Relaxed point defects in CdIn4Sb4S (R3m)

Each is one defect in a periodic cell, named by the atoms that it adds and removes. Nearby atoms may have rearranged, and its site needn't be the most stable one. Unless it was free, the lattice is the bulk crystal's, which may come from another functional.

One interstitial H atom (Cd7HIn28S7Sb28, charge +1), loosely relaxed in r2SCAN:
71
Lattice="-9.1424 -7.9175 0 2.2856 -11.8763 0 0 -2.6392 18.4558" pbc="T T T"
S -4.528 -13.155 0.775
S -0.046 -13.195 0.775
S -6.854 -9.319 0.811
S -2.449 -9.193 0.788
S -4.511 -5.277 0.788
S -0.097 -5.155 0.776
S -6.22 -17.55 0.871
H -5.105 -18.152 1.247
In -4.565 -13.182 3.296
In -0.016 -13.197 3.298
In -6.865 -9.248 3.344
In -2.328 -9.195 3.318
In -4.572 -5.254 3.314
In -0.044 -5.262 3.299
In -6.791 -17.2 3.4
Sb -6.866 -14.518 4.174
Sb -0.014 -10.55 4.187
Sb -2.29 -14.51 4.261
Sb -4.569 -10.568 4.27
Sb -6.791 -6.634 4.346
Sb -2.294 -6.587 4.28
Sb -0.012 -2.64 4.261
In -6.873 -14.515 7.039
In -0.009 -10.542 7.048
In -2.303 -14.508 7.107
In -4.58 -10.561 7.114
In -2.293 -6.586 7.126
In -0.014 -2.629 7.105
In -4.561 -18.475 7.179
Sb -6.864 -11.893 8.04
Sb -2.271 -11.876 8.049
Sb 0.008 -7.925 8.036
Sb -6.874 -19.791 8.058
Sb -4.588 -15.823 8.06
Sb -4.554 -7.937 8.085
Sb -2.293 -3.951 8.062
In -6.878 -19.782 10.902
In -4.602 -15.815 10.905
In -6.871 -11.87 10.886
In -2.284 -11.873 10.893
In -4.585 -7.906 10.916
In 0.002 -7.919 10.881
In -2.292 -3.936 10.9
Sb -2.292 -17.139 11.831
Sb -2.285 -9.237 11.834
Sb -0.004 -5.291 11.835
Sb -6.863 -17.16 11.884
Sb -4.574 -13.184 11.854
Sb 0 -13.193 11.888
Sb -6.869 -9.239 11.854
In -6.869 -17.106 14.73
In -2.307 -17.147 14.657
In -4.597 -13.163 14.69
In -0.041 -13.21 14.731
In -6.872 -9.236 14.693
In -2.296 -9.215 14.659
In -0.047 -5.272 14.663
Sb -4.577 -18.471 15.632
Sb -0.01 -2.655 15.642
Sb -6.882 -14.482 15.659
Sb -2.323 -14.525 15.655
Sb -0.007 -10.557 15.654
Sb -4.572 -10.537 15.656
Sb -2.311 -6.596 15.655
Cd -0.741 -10.119 18.264
Cd -4.214 -18.289 18.36
Cd -6.817 -14.525 18.425
Cd -2.318 -14.471 18.423
Cd -4.686 -10.587 18.428
Cd -2.332 -6.51 18.439
Cd -0.002 -2.997 18.383

One interstitial H atom (Cd7HIn28S7Sb28, charge -1), loosely relaxed in r2SCAN:
71
Lattice="-9.1424 -7.9175 0 2.2856 -11.8763 0 0 -2.6392 18.4558" pbc="T T T"
Cd -6.857 -19.72 0.01
Cd -4.638 -15.887 0.014
Cd -6.716 -11.984 0.006
Cd -2.253 -11.726 0.008
Cd -4.723 -7.974 0.008
Cd 0.079 -7.965 0.008
Cd -2.278 -3.948 0.286
S 0.002 -12.871 0.737
S 0.32 -5.456 0.723
S -4.853 -5.45 0.743
S -6.856 -17.165 0.821
S -4.47 -13.21 0.777
S -6.904 -9.315 0.771
S -2.317 -9.163 0.77
H -2.236 -3.981 1.997
In -0.015 -13.209 3.207
In -4.58 -5.268 3.212
In -0.077 -5.235 3.171
In -6.884 -17.135 3.346
In -4.602 -13.208 3.29
In -6.877 -9.219 3.284
In -2.295 -9.234 3.283
Sb -6.915 -14.487 4.242
Sb -2.29 -14.523 4.211
Sb -4.582 -10.562 4.232
Sb -0.017 -10.585 4.249
Sb -6.855 -6.591 4.247
Sb -2.299 -6.599 4.211
Sb -0.012 -2.638 4.219
In -2.289 -6.594 7.049
In -4.579 -18.482 7.077
In -6.846 -14.515 7.077
In -2.291 -14.507 7.058
In -4.583 -10.556 7.081
In -0.016 -10.536 7.078
In -0.012 -2.639 7.06
Sb -6.865 -19.801 8.047
Sb -4.553 -15.853 8.061
Sb -6.866 -11.885 8.065
Sb -2.284 -11.878 8.063
Sb -4.561 -7.922 8.056
Sb 0.004 -7.908 8.062
Sb -2.289 -3.972 8.053
In -6.863 -19.789 10.89
In -4.545 -15.848 10.91
In -6.891 -11.88 10.914
In -2.285 -11.841 10.914
In -4.557 -7.91 10.904
In -0.013 -7.898 10.908
In -2.295 -3.968 10.902
Sb -4.566 -13.199 11.829
Sb -6.851 -17.154 11.853
Sb -2.264 -17.174 11.936
Sb 0.002 -13.206 11.856
Sb -6.847 -9.236 11.855
Sb -2.274 -9.221 11.938
Sb -0.016 -5.287 11.938
In -6.865 -17.136 14.7
In -4.568 -13.187 14.661
In -0.001 -13.203 14.7
In -6.844 -9.223 14.7
In -2.255 -17.167 14.811
In -2.285 -9.193 14.815
In -0.033 -5.291 14.812
Sb -4.584 -18.474 15.68
Sb -6.824 -14.511 15.673
Sb -2.291 -14.502 15.674
Sb -4.57 -10.58 15.675
Sb 0.019 -10.581 15.674
Sb 0.023 -2.627 15.675
Sb -2.279 -6.6 15.927

One S vacancy (Cd7In28S6Sb28), relaxed in HSE06+D3(BJ):
69
Lattice="8.9908 7.7862 0 -20.2292 -3.8931 0 0 -2.5954 18.1421" pbc="T T T"
Cd -13.626 -0.054 0.048
Cd -8.916 -0.081 0.025
Cd -4.59 0.005 0.028
Cd -6.867 3.902 0.026
Cd 2.01 3.748 0.264
S -15.773 -1.354 0.794
S -6.746 -1.304 0.805
S -11.306 -1.211 0.797
S -8.991 2.476 0.82
S -4.648 2.621 0.784
S 6.648 6.382 0.771
In 0.31 2.776 2.433
In -15.713 -1.325 3.296
In -11.165 -1.294 3.307
In -6.77 -1.269 3.308
In -4.383 2.594 3.286
In -8.938 2.662 3.337
In 6.781 6.559 3.28
Sb -1.912 1.472 3.866
Sb 2.157 1.408 4.135
Sb 0.035 5.058 4.138
Sb -13.436 -2.582 4.212
Sb -11.201 1.319 4.205
Sb -6.668 1.336 4.211
Sb 4.528 5.218 4.162
In -2.116 1.371 6.717
In -8.958 -2.594 6.936
In 2.256 1.334 6.93
In -13.449 -2.575 7.003
In -11.214 1.315 6.998
In -6.689 1.318 7.001
In 4.529 5.22 6.952
Sb -4.358 0.066 7.815
Sb -15.728 -3.855 7.915
Sb -8.95 0.006 7.912
Sb 0.015 0.038 7.906
Sb -2.202 3.883 7.905
Sb 2.285 3.919 7.929
Sb -13.47 0.022 7.964
In -4.44 0.012 10.626
In -15.752 -3.871 10.707
In -8.98 0.004 10.707
In -0.008 0.011 10.705
In -2.228 3.862 10.705
In 2.257 3.895 10.72
In -13.512 -0.009 10.761
Sb -11.232 -1.315 11.641
Sb -6.701 -1.274 11.623
Sb -4.504 2.593 11.63
Sb -2.24 -1.293 11.699
Sb -9.001 2.605 11.678
Sb 0.019 2.591 11.705
Sb 4.47 2.586 11.752
In -11.27 -1.306 14.426
In -6.76 -1.293 14.42
In -4.498 2.577 14.417
In -17.963 -5.159 14.48
In -2.303 -1.33 14.5
In 0.036 2.605 14.503
In 4.44 2.529 14.565
Sb -13.487 -2.63 15.437
Sb -9.011 -2.574 15.418
Sb -4.546 -2.622 15.434
Sb -11.239 1.302 15.401
Sb -6.742 1.289 15.419
Sb -2.238 1.289 15.41
Sb 2.191 1.264 15.616
Cd -11.278 0.59 18.028
Cd -2.857 1.641 18.036

Zn in place of one In atom (Cd7In27S7Sb28Zn, charge +1), loosely relaxed in r2SCAN:
70
Lattice="-9.1424 -7.9175 0 2.2856 -11.8763 0 0 -2.6392 18.4558" pbc="T T T"
Cd -4.51 -15.583 0.098
Cd -0.041 -7.624 0.116
S -4.45 -13.007 0.739
S -0.08 -5.063 0.744
S -0.052 -13.289 0.787
S -6.81 -9.351 0.804
S -2.244 -9.141 0.777
S -4.629 -5.27 0.77
S -6.851 -15.953 1.584
In -4.517 -13.104 3.244
In -0.085 -5.207 3.247
Zn -6.862 -17.431 3.347
In 0.007 -13.185 3.32
In -6.879 -9.228 3.333
In -2.253 -9.234 3.292
In -4.618 -5.283 3.29
Sb -6.858 -14.554 3.844
Sb -4.649 -18.443 4.205
Sb -2.288 -14.516 4.223
Sb 0.073 -10.524 4.196
Sb -2.312 -6.601 4.234
Sb -4.558 -10.517 4.26
Sb -0.003 -2.634 4.305
In -4.565 -18.549 7.045
In -6.854 -14.69 7.013
In -0.007 -10.627 7.032
In -2.29 -14.536 7.061
In -4.552 -10.589 7.094
In -2.297 -6.618 7.079
In -0.024 -2.672 7.141
Sb -6.845 -11.989 7.925
Sb -4.534 -15.922 8.021
Sb -0.02 -8.001 8.014
Sb -6.849 -19.828 8.066
Sb -2.27 -11.926 8.053
Sb -4.562 -7.968 8.062
Sb -2.311 -3.999 8.076
In -6.852 -11.939 10.825
In -6.853 -19.817 10.904
In -4.591 -15.867 10.884
In -2.27 -11.905 10.9
In 0.003 -7.97 10.879
In -4.578 -7.944 10.911
In -2.318 -3.964 10.924
Sb -4.56 -13.236 11.832
Sb -0.004 -5.325 11.791
Sb -6.85 -17.197 11.884
Sb -2.303 -17.194 11.88
Sb 0.019 -13.214 11.902
Sb -6.853 -9.3 11.851
Sb -2.277 -9.281 11.876
In -0.015 -5.309 14.623
In -6.86 -17.179 14.728
In -2.326 -17.207 14.727
In -4.587 -13.23 14.683
In -6.832 -9.266 14.723
In -2.248 -9.269 14.731
In -0.021 -13.202 14.755
Sb -2.289 -14.559 15.649
Sb -2.284 -6.625 15.648
Sb 0.007 -2.692 15.64
Sb -6.87 -14.539 15.651
Sb -4.542 -10.603 15.659
Sb -4.601 -18.522 15.766
Sb 0.04 -10.592 15.786
Cd 0 -3.503 18.273
Cd -6.782 -14.531 18.432
Cd -2.219 -14.353 18.41
Cd -4.539 -10.536 18.433
Cd -2.436 -6.619 18.431

Zn in place of one In atom (Cd16In63S16Sb64Zn, charge -1), relaxed in r2SCAN:
160
Lattice="-18.2847 0 0 -9.1424 -15.835 0 -9.1424 5.2783 18.4558" pbc="T T T"
Cd -25.141 -11.858 0.019
Cd -20.571 -11.874 0.009
Cd -16.003 -11.877 0.009
Cd -11.429 -11.862 0.019
Cd -18.285 -7.919 0.009
Cd -13.704 -7.913 0.017
Cd -4.581 -7.909 0.017
Cd -20.583 -3.965 0.017
Cd -15.986 -3.967 0.019
Cd -11.388 -3.983 0.05
Cd -18.285 0.001 0.011
Cd -13.701 -0.006 0.019
Cd -9.147 -0.011 0.017
Cd -4.588 -0.007 0.018
Cd -9.142 -7.862 0.051
Cd -6.907 -3.985 0.05
S -22.855 -13.196 0.776
S -18.288 -13.2 0.777
S -13.717 -13.197 0.775
S -9.142 -13.193 0.776
S -20.573 -9.236 0.777
S -15.997 -9.238 0.776
S -11.426 -9.231 0.784
S -6.858 -9.227 0.784
S -18.285 -5.281 0.775
S -13.707 -5.284 0.785
S -9.144 -5.28 0.843
S -4.58 -5.279 0.783
S -15.997 -1.323 0.775
S -11.425 -1.328 0.786
S -6.867 -1.326 0.784
S -2.289 -1.321 0.775
Zn -9.15 -5.278 3.16
In -27.424 -13.178 3.295
In -22.85 -13.192 3.295
In -18.288 -13.201 3.297
In -13.721 -13.195 3.294
In -25.142 -9.155 3.312
In -20.577 -9.232 3.296
In -15.997 -9.236 3.295
In -11.425 -9.168 3.312
In -22.922 -5.305 3.309
In -18.287 -5.284 3.294
In -13.652 -5.317 3.312
In -11.366 -1.362 3.315
In -6.922 -1.36 3.31
In -20.582 -1.323 3.294
In -15.986 -1.329 3.295
Sb -25.14 -14.517 4.239
Sb -20.57 -14.535 4.238
Sb -16.004 -14.535 4.236
Sb -11.426 -14.512 4.238
Sb -18.287 -10.557 4.24
Sb -22.873 -10.544 4.235
Sb -13.702 -10.548 4.236
Sb -9.138 -10.534 4.229
Sb -20.591 -6.587 4.236
Sb -15.987 -6.593 4.238
Sb -11.273 -6.51 4.171
Sb -7.017 -6.496 4.168
Sb -9.141 -2.829 4.172
Sb -13.697 -2.652 4.231
Sb -18.285 -2.639 4.239
Sb -4.586 -2.643 4.23
In -25.153 -6.589 6.993
In -11.424 -6.593 6.997
In -9.142 -2.65 6.998
In -18.288 -10.555 7.085
In -13.718 -10.552 7.079
In -27.428 -10.544 7.071
In -22.856 -10.55 7.077
In -20.577 -6.599 7.078
In -16 -6.601 7.081
In -22.865 -2.641 7.071
In -18.286 -2.64 7.085
In -13.705 -2.646 7.073
In -20.574 1.324 7.084
In -15.998 1.322 7.085
In -11.425 1.319 7.08
In -6.863 1.32 7.079
Sb -27.429 -7.9 8.031
Sb -22.878 -7.904 8.033
Sb -13.699 -7.908 8.036
Sb -25.153 -3.964 8.035
Sb -11.416 -3.967 8.035
Sb -9.143 -0.021 8.035
Sb -29.712 -11.87 8.054
Sb -25.144 -11.871 8.054
Sb -20.575 -11.876 8.059
Sb -16 -11.876 8.058
Sb -18.289 -7.914 8.059
Sb -20.575 -3.957 8.056
Sb -15.997 -3.958 8.056
Sb -22.859 0 8.055
Sb -18.287 0.002 8.058
Sb -13.713 -0.004 8.055
In -29.712 -11.878 10.899
In -25.143 -11.878 10.899
In -20.572 -11.876 10.905
In -16 -11.876 10.904
In -27.426 -7.917 10.873
In -22.862 -7.914 10.879
In -18.286 -7.916 10.905
In -13.708 -7.914 10.882
In -25.14 -3.959 10.877
In -20.569 -3.956 10.9
In -16.001 -3.957 10.9
In -11.426 -3.96 10.877
In -22.853 0.001 10.9
In -18.285 0 10.904
In -13.716 0 10.9
In -9.141 -0.008 10.882
Sb -29.709 -9.234 11.865
Sb -25.143 -9.235 11.865
Sb -20.577 -9.233 11.87
Sb -15.993 -9.232 11.87
Sb -27.425 -5.279 11.86
Sb -22.857 -5.278 11.867
Sb -18.285 -5.276 11.881
Sb -13.711 -5.277 11.866
Sb -25.14 -1.323 11.867
Sb -20.569 -1.318 11.881
Sb -16 -1.319 11.88
Sb -11.427 -1.323 11.866
Sb -22.854 2.64 11.879
Sb -18.284 2.639 11.88
Sb -13.716 2.638 11.88
Sb -9.142 2.631 11.869
In -29.712 -9.236 14.711
In -25.147 -9.237 14.712
In -20.577 -9.233 14.717
In -15.996 -9.232 14.718
In -27.429 -5.277 14.706
In -22.858 -5.275 14.712
In -18.287 -5.266 14.728
In -13.715 -5.272 14.712
In -25.14 -1.321 14.713
In -20.564 -1.314 14.728
In -16.008 -1.313 14.727
In -11.432 -1.32 14.712
In -22.848 2.637 14.726
In -18.286 2.633 14.727
In -13.723 2.636 14.727
In -9.142 2.636 14.717
Sb -31.996 -10.554 15.685
Sb -27.43 -10.556 15.683
Sb -22.861 -10.554 15.685
Sb -18.286 -10.554 15.677
Sb -29.715 -6.595 15.678
Sb -25.145 -6.596 15.677
Sb -20.573 -6.594 15.685
Sb -15.999 -6.592 15.686
Sb -27.428 -2.638 15.678
Sb -22.855 -2.637 15.683
Sb -18.285 -2.633 15.709
Sb -13.717 -2.635 15.683
Sb -25.139 1.318 15.685
Sb -20.568 1.32 15.708
Sb -16.002 1.321 15.709
Sb -11.43 1.319 15.684

Ge in place of one In atom (Cd7GeIn27S7Sb28, charge -1), loosely relaxed in r2SCAN:
70
Lattice="-9.1424 -7.9175 0 2.2856 -11.8763 0 0 -2.6392 18.4558" pbc="T T T"
Cd -6.859 -11.877 0.03
Cd -2.282 -11.885 0.033
Cd -4.564 -7.925 0.036
Cd -2.286 -3.956 0.034
S -6.854 -17.142 0.401
S -4.577 -13.194 0.784
S 0.005 -13.2 0.787
S -2.279 -9.255 0.799
S -6.851 -9.23 0.786
S -4.565 -5.281 0.784
S 0.004 -5.283 0.785
Ge -6.878 -17.121 2.936
In -4.631 -13.219 3.313
In 0.013 -13.144 3.319
In -2.244 -9.295 3.336
In -6.867 -9.148 3.316
In -4.606 -5.284 3.314
In 0.041 -5.313 3.316
Sb -4.692 -18.367 4.216
Sb -6.848 -14.648 4.238
Sb -2.278 -14.5 4.223
Sb -4.6 -10.563 4.229
Sb 0.14 -10.492 4.234
Sb -2.282 -6.622 4.215
Sb 0.017 -2.654 4.227
In -4.573 -18.474 7.048
In -6.856 -14.509 7.067
In -2.297 -14.511 7.063
In -4.587 -10.554 7.071
In -0.021 -10.569 7.063
In -2.284 -6.603 7.056
In 0.001 -2.635 7.067
Sb -6.854 -19.797 8.045
Sb -4.567 -15.847 8.047
Sb -4.564 -7.922 8.042
Sb 0.01 -7.93 8.036
Sb -2.283 -3.967 8.028
Sb -6.857 -11.882 8.061
Sb -2.303 -11.888 8.055
In -6.856 -19.791 10.888
In -4.572 -15.825 10.887
In -6.858 -11.867 10.901
In -2.298 -11.877 10.893
In -4.575 -7.913 10.879
In -0.003 -7.921 10.874
In -2.282 -3.951 10.87
Sb -2.27 -17.152 11.849
Sb -6.847 -17.157 11.862
Sb -4.57 -13.202 11.883
Sb 0.004 -13.2 11.862
Sb -6.848 -9.238 11.874
Sb -2.285 -9.24 11.855
Sb 0.004 -5.293 11.852
In -6.853 -17.148 14.713
In -2.265 -17.141 14.69
In -4.573 -13.196 14.728
In -0.007 -13.187 14.711
In -6.859 -9.231 14.721
In -2.301 -9.232 14.697
In -0.006 -5.292 14.696
Sb -4.539 -18.464 15.646
Sb 0 -2.665 15.646
Sb -6.853 -14.522 15.69
Sb -2.275 -14.523 15.692
Sb -4.565 -10.563 15.695
Sb -0.005 -10.549 15.652
Sb -2.28 -6.61 15.689
Cd -4.547 -18.454 18.428
Cd -0.034 -10.546 18.435
Cd 0.002 -2.659 18.428

Ge in place of one In atom (Cd16GeIn63S16Sb64, charge +1), relaxed in r2SCAN:
160
Lattice="-18.2847 0 0 -9.1424 -15.835 0 -9.1424 5.2783 18.4558" pbc="T T T"
Cd -22.841 -15.829 0.005
Cd -25.134 -11.871 0.005
Cd -11.438 -11.87 0.005
Cd -22.865 -7.916 0.02
Cd -13.705 -7.911 0.021
Cd -9.143 -7.915 0.014
Cd -20.57 -3.974 0.006
Cd -15.994 -3.969 0.004
Cd -11.421 -3.959 0.014
Cd -6.857 -3.963 0.014
Cd -18.282 -0.002 0.012
Cd -9.137 -0.009 0.02
Cd -4.577 0.001 0.008
S -22.815 -13.172 0.736
S -13.753 -13.177 0.736
S -18.28 -5.327 0.735
S -18.284 -13.197 0.765
S -9.144 -13.188 0.762
S -20.57 -9.239 0.765
S -15.998 -9.238 0.764
S -11.429 -9.234 0.775
S -6.859 -9.237 0.775
S -13.706 -5.28 0.774
S -9.14 -5.281 0.777
S -4.573 -5.286 0.775
S -15.986 -1.325 0.76
S -11.419 -1.322 0.774
S -6.856 -1.326 0.775
S -2.291 -1.33 0.762
In -27.428 -13.19 3.279
In -22.845 -13.19 3.26
In -18.285 -13.197 3.289
In -13.723 -13.192 3.26
In -25.146 -9.237 3.292
In -20.57 -9.235 3.29
In -15.997 -9.238 3.289
In -11.424 -9.236 3.292
In -22.858 -5.277 3.291
In -18.28 -5.291 3.259
In -13.708 -5.275 3.291
In -9.141 -5.279 3.292
In -20.573 -1.325 3.279
In -15.991 -1.322 3.277
In -11.426 -1.324 3.291
In -6.854 -1.325 3.292
Sb -25.135 -14.511 4.213
Sb -20.572 -14.516 4.231
Sb -15.997 -14.517 4.231
Sb -11.434 -14.514 4.213
Sb -22.856 -10.558 4.231
Sb -18.284 -10.556 4.236
Sb -13.711 -10.56 4.231
Sb -20.566 -6.594 4.231
Sb -15.996 -6.598 4.231
Sb -11.426 -6.598 4.25
Sb -6.856 -6.599 4.249
Sb -18.281 -2.647 4.212
Sb -9.14 -2.642 4.249
Sb -9.142 -10.554 4.255
Sb -13.709 -2.64 4.253
Sb -4.572 -2.642 4.254
In -22.859 -10.557 7.076
In -18.288 -10.554 7.081
In -13.715 -10.56 7.076
In -27.429 -10.542 7.104
In -25.144 -6.596 7.091
In -20.568 -6.592 7.076
In -16.002 -6.594 7.076
In -11.426 -6.597 7.093
In -22.869 -2.644 7.102
In -18.286 -2.637 7.058
In -13.704 -2.644 7.102
In -9.145 -2.643 7.093
In -20.574 1.321 7.059
In -16.002 1.322 7.059
In -11.436 1.322 7.076
In -6.858 1.321 7.076
Sb -29.715 -11.879 8.048
Sb -25.143 -11.877 8.048
Sb -20.574 -11.875 8.049
Sb -16.002 -11.877 8.048
Sb -22.853 -7.916 8.046
Sb -18.285 -7.914 8.049
Sb -13.717 -7.92 8.045
Sb -20.568 -3.953 8.047
Sb -16.004 -3.955 8.047
Sb -22.856 0.003 8.048
Sb -18.288 0.002 8.032
Sb -13.721 0.004 8.047
Sb -9.147 0.002 8.045
Sb -27.426 -7.897 8.097
Sb -25.158 -3.968 8.093
Sb -11.415 -3.968 8.094
In -29.709 -11.894 10.89
In -25.137 -11.888 10.889
In -20.57 -11.877 10.892
In -15.996 -11.882 10.892
In -27.422 -7.929 10.95
In -22.838 -7.921 10.887
In -18.279 -7.915 10.892
In -13.719 -7.93 10.886
In -25.13 -3.953 10.946
In -16.012 -3.954 10.888
In -11.439 -3.956 10.946
In -20.554 -3.95 10.889
In -22.843 0.008 10.889
In -18.283 0 10.879
In -13.729 0.007 10.888
In -9.146 0.009 10.885
Sb -29.719 -9.251 11.859
Sb -25.121 -9.244 11.86
Sb -20.559 -9.239 11.868
Sb -15.999 -9.244 11.868
Sb -22.837 -5.281 11.858
Sb -18.284 -5.281 11.876
Sb -13.729 -5.289 11.854
Sb -25.139 -1.302 11.855
Sb -20.564 -1.315 11.865
Sb -16.003 -1.32 11.866
Sb -11.434 -1.305 11.856
Sb -22.855 2.641 11.875
Sb -18.278 2.634 11.866
Sb -13.709 2.641 11.874
Sb -9.142 2.642 11.868
Sb -27.426 -5.277 12.003
In -29.662 -9.241 14.691
In -25.153 -9.229 14.692
In -20.559 -9.232 14.71
In -15.989 -9.244 14.71
Ge -27.427 -5.277 14.713
In -18.286 -5.279 14.72
In -13.698 -5.26 14.686
In -22.872 -5.236 14.69
In -11.454 -1.354 14.688
In -25.134 -1.347 14.687
In -20.561 -1.305 14.707
In -16.014 -1.32 14.707
In -22.852 2.641 14.719
In -18.275 2.628 14.707
In -13.712 2.637 14.717
In -9.144 2.635 14.711
Sb -29.611 -6.543 15.622
Sb -25.236 -6.532 15.623
Sb -27.433 -2.752 15.624
Sb -27.406 -10.568 15.687
Sb -18.277 -10.559 15.682
Sb -31.971 -10.531 15.675
Sb -22.855 -10.535 15.677
Sb -20.6 -6.592 15.674
Sb -15.973 -6.602 15.674
Sb -22.848 -2.62 15.689
Sb -18.291 -2.64 15.683
Sb -13.731 -2.64 15.687
Sb -25.151 1.3 15.674
Sb -20.565 1.328 15.683
Sb -15.993 1.315 15.684
Sb -11.416 1.292 15.676
Cd -29.669 -6.57 18.451
Cd -25.187 -6.575 18.45
Cd -27.424 -2.691 18.45

Ge in place of one In atom (Cd7GeIn27S7Sb28, charge +1), relaxed in HSE06:
70
Lattice="-9.1424 -7.9175 0 2.2856 -11.8763 0 0 -2.6392 18.4558" pbc="T T T"
Cd -2.267 -11.868 0.003
Cd -2.305 -3.96 0.007
Cd 0 -0.023 0.009
S -6.853 -17.166 0.773
S -4.561 -13.196 0.773
S 0.001 -13.204 0.792
S -6.847 -9.288 0.755
S -2.242 -9.212 0.756
S -4.606 -5.275 0.761
S -0.003 -5.277 0.785
In -6.863 -17.146 3.298
In -4.579 -13.185 3.299
In -0.015 -13.191 3.313
In -6.865 -9.247 3.28
In -2.278 -9.216 3.282
In -4.594 -5.27 3.287
In -0.01 -5.264 3.312
Sb -6.856 -14.517 4.246
Sb -4.559 -10.552 4.228
Sb 0.003 -10.557 4.247
Sb -6.862 -6.615 4.235
Sb -2.289 -6.595 4.245
Sb -2.295 -14.525 4.253
Sb 0 -2.633 4.258
In -4.579 -18.471 7.079
In -6.865 -14.507 7.089
In -2.314 -14.521 7.1
In -4.573 -10.546 7.073
In -0.005 -10.549 7.09
In -2.277 -6.595 7.094
In -0.007 -2.611 7.105
Sb -6.853 -11.872 8.038
Sb -2.285 -11.884 8.04
Sb -4.565 -7.918 8.04
Sb -2.286 -3.958 8.04
Sb -6.853 -19.774 8.086
Sb -4.592 -15.853 8.081
Sb 0.018 -7.929 8.08
In -6.859 -19.794 10.937
In -4.57 -15.828 10.931
In -6.865 -11.868 10.872
In -2.289 -11.874 10.871
In -4.577 -7.907 10.872
In -0.017 -7.906 10.93
In -2.29 -3.951 10.868
Sb -2.271 -17.158 11.848
Sb -4.572 -13.19 11.842
Sb -0.002 -13.205 11.848
Sb -2.294 -9.25 11.842
Sb -6.84 -9.243 11.849
Sb 0.002 -5.271 11.848
Sb -6.858 -17.155 11.992
Ge -6.858 -17.144 14.695
In -2.308 -17.083 14.677
In -4.575 -13.211 14.668
In 0.073 -13.189 14.675
In -6.862 -9.213 14.677
In -2.281 -9.234 14.669
In -0.05 -5.321 14.675
Sb -4.658 -18.404 15.614
Sb -6.861 -14.648 15.61
Sb 0.125 -10.5 15.614
Sb -2.245 -14.459 15.667
Sb -4.565 -10.573 15.661
Sb -2.338 -6.619 15.67
Sb 0.048 -2.689 15.673
Cd -4.617 -18.458 18.448
Cd -6.849 -14.567 18.447
Cd -4.568 -10.562 18.453
Cd 0.039 -10.523 18.451

Ge in place of one In atom (Cd7GeIn27S7Sb28, atomic moments summing to 0.5 μB), relaxed in HSE06:
70
Lattice="-9.1424 -7.9175 0 2.2856 -11.8763 0 0 -2.6392 18.4558" pbc="T T T"
Cd -6.842 -11.912 -0.001
S -6.853 -17.161 0.78
S -4.563 -13.191 0.773
S -0.001 -13.199 0.777
S -6.853 -9.262 0.768
S -2.27 -9.228 0.774
S -4.574 -5.282 0.772
S 0.011 -5.275 0.774
In -6.867 -17.135 3.299
In -4.577 -13.17 3.291
In -0.013 -13.177 3.294
In -6.869 -9.226 3.285
In -2.29 -9.208 3.29
In -4.59 -5.259 3.287
In -0.009 -5.251 3.293
Sb -6.856 -14.5 4.239
Sb -2.29 -14.506 4.243
Sb -4.568 -10.541 4.238
Sb -0.002 -10.546 4.248
Sb -6.863 -6.597 4.244
Sb -2.288 -6.579 4.238
Sb -0.004 -2.625 4.25
In -4.581 -18.464 7.084
In -6.867 -14.503 7.081
In -2.298 -14.513 7.084
In -4.575 -10.547 7.079
In -0.006 -10.549 7.088
In -2.29 -6.591 7.079
In -0.009 -2.619 7.095
Sb -6.855 -11.872 8.048
Sb -2.283 -11.881 8.046
Sb -4.57 -7.916 8.045
Sb 0.002 -7.918 8.049
Sb -2.286 -3.958 8.047
Sb -6.855 -19.785 8.07
Sb -4.578 -15.835 8.053
In -6.862 -19.765 10.917
In -4.583 -15.829 10.899
In -6.866 -11.861 10.889
In -2.29 -11.87 10.886
In -4.575 -7.906 10.886
In -0.006 -7.913 10.894
In -2.291 -3.946 10.887
Sb -4.572 -13.195 11.847
Sb 0.003 -5.28 11.85
Sb -2.283 -17.15 11.853
Sb -6.859 -17.135 11.924
Sb 0.006 -13.191 11.856
Sb -6.852 -9.228 11.857
Sb -2.284 -9.242 11.853
Ge -6.861 -17.133 14.691
In -2.295 -17.105 14.696
In -4.584 -13.214 14.683
In 0.053 -13.163 14.697
In -6.865 -9.187 14.7
In -2.289 -9.25 14.697
In -0.004 -5.314 14.687
Sb -4.631 -18.397 15.646
Sb -6.845 -14.61 15.647
Sb 0.09 -10.495 15.646
Sb -2.251 -14.472 15.657
Sb -4.591 -10.573 15.658
Sb -2.301 -6.612 15.652
Sb 0.034 -2.67 15.66
Cd -2.272 -14.508 18.444
Cd -4.571 -10.564 18.447
Cd -2.298 -6.604 18.44
Cd 0.003 -2.658 18.447
Cd -4.596 -18.48 18.451
Cd 0.017 -10.542 18.454
